Relaxed structures from a DFT study of the etch step (*Si)SiCl3 + HCl(g) → *SiH + SiCl4(g) (HCl breaking the last Si-Si back bond) on Si(111), with one H on each top Si atom

They can include metastable forms and reference structures, such as a clean host or a free molecule. Learned potentials proposed many of the starting structures, and made any amorphous part.

A slab (Cl4H18Si55), relaxed in r2SCAN+rVV10 with the first 27 atoms held:
77
Lattice="11.531 0 0 -5.7655 9.9861 0 0 0 27.5" pbc="T T F"
H 1.922 1.11 6
H 5.765 1.11 6
H 9.609 1.11 6
H 0 4.438 6
H 3.844 4.438 6
H 7.687 4.438 6
H -1.922 7.767 6
H 1.922 7.767 6
H 5.766 7.767 6
Si 1.922 1.11 7.496
Si 5.765 1.11 7.496
Si 9.609 1.11 7.496
Si 0 4.438 7.496
Si 3.844 4.438 7.496
Si 7.687 4.438 7.496
Si -1.922 7.767 7.496
Si 1.922 7.767 7.496
Si 5.766 7.767 7.496
Si 0 0 8.28
Si 3.844 0 8.28
Si 7.687 0 8.28
Si -1.922 3.329 8.28
Si 1.922 3.329 8.28
Si 5.766 3.329 8.28
Si -3.844 6.657 8.28
Si 0 6.657 8.28
Si 3.844 6.657 8.28
Si 3.844 0.006 10.626
Si 7.689 0.003 10.629
Si 11.527 0.002 10.629
Si 1.923 3.328 10.636
Si 5.765 3.33 10.635
Si 9.61 3.326 10.626
Si 0.004 6.655 10.624
Si 3.843 6.659 10.635
Si 7.682 6.657 10.625
Si 0 2.22 11.422
Si 3.846 2.223 11.435
Si 7.689 2.22 11.42
Si -1.923 5.548 11.394
Si 1.924 5.547 11.43
Si 5.763 5.547 11.432
Si -3.842 8.878 11.397
Si -0.001 8.875 11.397
Si 3.844 8.878 11.425
Si -1.923 5.557 13.732
Si -3.836 8.875 13.737
Si -0.006 8.874 13.737
Si 0.001 2.219 13.774
Si 3.845 2.205 13.8
Si 7.691 2.222 13.771
Si 1.908 5.557 13.792
Si 5.779 5.559 13.795
Si 3.842 8.878 13.78
Si 1.913 1.091 14.537
Si 5.781 1.09 14.529
Si 9.611 1.112 14.539
Si -0.024 4.442 14.529
Si 3.844 4.441 14.536
Si 7.71 4.443 14.532
Si -1.921 7.767 14.515
Si 1.906 7.784 14.534
Si 5.781 7.788 14.533
H 1.893 1.023 16.025
H 5.813 1.025 16.016
H 9.61 1.116 16.035
H -0.089 4.473 16.018
H 7.771 4.466 16.023
H -1.92 7.753 16.009
H 1.849 7.817 16.023
H 5.836 7.828 16.021
Si 3.826 4.448 16.879
Cl 2.186 3.495 17.654
Cl 5.463 3.465 17.666
Cl 3.86 6.334 17.666
H 4.311 1.252 18.141
Cl 3.934 0.035 18.313

A slab (Cl4H18Si55), relaxed in r2SCAN+rVV10 with the first 27 atoms held:
77
Lattice="11.531 0 0 -5.7655 9.9861 0 0 0 27.5" pbc="T T F"
H 1.922 1.11 6
H 5.765 1.11 6
H 9.609 1.11 6
H 0 4.438 6
H 3.844 4.438 6
H 7.687 4.438 6
H -1.922 7.767 6
H 1.922 7.767 6
H 5.766 7.767 6
Si 1.922 1.11 7.496
Si 5.765 1.11 7.496
Si 9.609 1.11 7.496
Si 0 4.438 7.496
Si 3.844 4.438 7.496
Si 7.687 4.438 7.496
Si -1.922 7.767 7.496
Si 1.922 7.767 7.496
Si 5.766 7.767 7.496
Si 0 0 8.28
Si 3.844 0 8.28
Si 7.687 0 8.28
Si -1.922 3.329 8.28
Si 1.922 3.329 8.28
Si 5.766 3.329 8.28
Si -3.844 6.657 8.28
Si 0 6.657 8.28
Si 3.844 6.657 8.28
Si 0 -0.001 10.624
Si 3.843 0.006 10.629
Si 7.687 0.001 10.624
Si -1.923 3.331 10.623
Si 1.925 3.331 10.635
Si 5.764 3.333 10.634
Si 0.005 6.655 10.629
Si 3.844 6.655 10.635
Si 7.683 6.657 10.631
Si -0.001 2.221 11.4
Si 3.845 2.224 11.435
Si 7.688 2.219 11.409
Si 1.926 5.547 11.44
Si 5.763 5.547 11.441
Si -1.921 5.551 11.405
Si -3.842 8.877 11.41
Si 0 8.876 11.403
Si 3.844 8.878 11.406
Si -0.01 2.223 13.744
Si -1.923 5.552 13.75
Si -0.001 8.875 13.746
Si 3.852 2.215 13.802
Si 7.691 2.219 13.754
Si 1.916 5.554 13.806
Si 5.774 5.554 13.808
Si -3.84 8.87 13.758
Si 3.844 8.88 13.753
Si 1.905 1.107 14.503
Si 5.786 1.096 14.531
Si 9.61 1.108 14.521
Si -0.018 4.431 14.529
Si 7.707 4.431 14.533
Si -1.915 7.767 14.527
Si 1.921 7.788 14.531
Si 5.764 7.787 14.538
Si 3.844 4.44 14.574
H 1.848 1.113 15.999
H 5.832 1.062 16.021
H 9.618 1.11 16.016
H -0.072 4.401 16.019
H 7.762 4.401 16.024
H -1.906 7.763 16.02
H 1.915 7.845 16.021
H 5.764 7.847 16.027
Si 3.842 4.436 16.941
H -3.751 9.864 17.401
Cl 3.837 2.536 17.717
Cl 2.196 5.38 17.71
Cl 5.482 5.385 17.712
Cl -3.734 8.978 18.332

A slab (Cl4H18Si55), relaxed in r2SCAN+rVV10 with the first 27 atoms held:
77
Lattice="11.531 0 0 -5.7655 9.9861 0 0 0 27.5" pbc="T T F"
H 1.922 1.11 6
H 5.765 1.11 6
H 9.609 1.11 6
H 0 4.438 6
H 3.844 4.438 6
H 7.687 4.438 6
H -1.922 7.767 6
H 1.922 7.767 6
H 5.766 7.767 6
Si 1.922 1.11 7.496
Si 5.765 1.11 7.496
Si 9.609 1.11 7.496
Si 0 4.438 7.496
Si 3.844 4.438 7.496
Si 7.687 4.438 7.496
Si -1.922 7.767 7.496
Si 1.922 7.767 7.496
Si 5.766 7.767 7.496
Si 0 0 8.28
Si 3.844 0 8.28
Si 7.687 0 8.28
Si -1.922 3.329 8.28
Si 1.922 3.329 8.28
Si 5.766 3.329 8.28
Si -3.844 6.657 8.28
Si 0 6.657 8.28
Si 3.844 6.657 8.28
Si -0.002 0.002 10.629
Si 3.844 0.005 10.624
Si 7.69 0.002 10.626
Si -1.921 3.326 10.629
Si 1.922 3.328 10.636
Si 5.766 3.33 10.636
Si 0.005 6.654 10.624
Si 3.845 6.656 10.636
Si 7.683 6.655 10.625
Si 0.001 2.219 11.424
Si 3.845 2.221 11.431
Si 7.688 2.219 11.421
Si -1.921 5.549 11.395
Si 1.925 5.546 11.432
Si 5.765 5.547 11.435
Si -3.841 8.876 11.396
Si 0 8.875 11.39
Si 3.843 8.877 11.419
Si -1.923 5.555 13.735
Si -3.835 8.873 13.735
Si -0.005 8.871 13.727
Si 0.001 2.218 13.779
Si 3.845 2.202 13.794
Si 7.689 2.218 13.774
Si 1.908 5.554 13.795
Si 5.782 5.556 13.799
Si 3.843 8.878 13.77
Si 1.916 1.087 14.533
Si 5.777 1.084 14.526
Si 9.61 1.108 14.537
Si -0.024 4.441 14.531
Si 3.845 4.437 14.535
Si 7.713 4.438 14.534
Si -1.918 7.768 14.511
Si 1.909 7.785 14.527
Si 5.779 7.79 14.526
H 1.91 1.018 16.023
H 5.786 1.008 16.016
H 9.608 1.105 16.032
H -0.089 4.472 16.021
H 7.78 4.453 16.021
H -1.902 7.776 16.003
H 1.854 7.825 16.017
H 5.821 7.851 16.013
Si 3.848 4.421 16.877
Cl 5.491 3.47 17.648
Cl 2.194 3.511 17.661
Cl 3.89 6.331 17.659
H 6.394 6.411 18.152
Cl 7.64 6.709 18.264
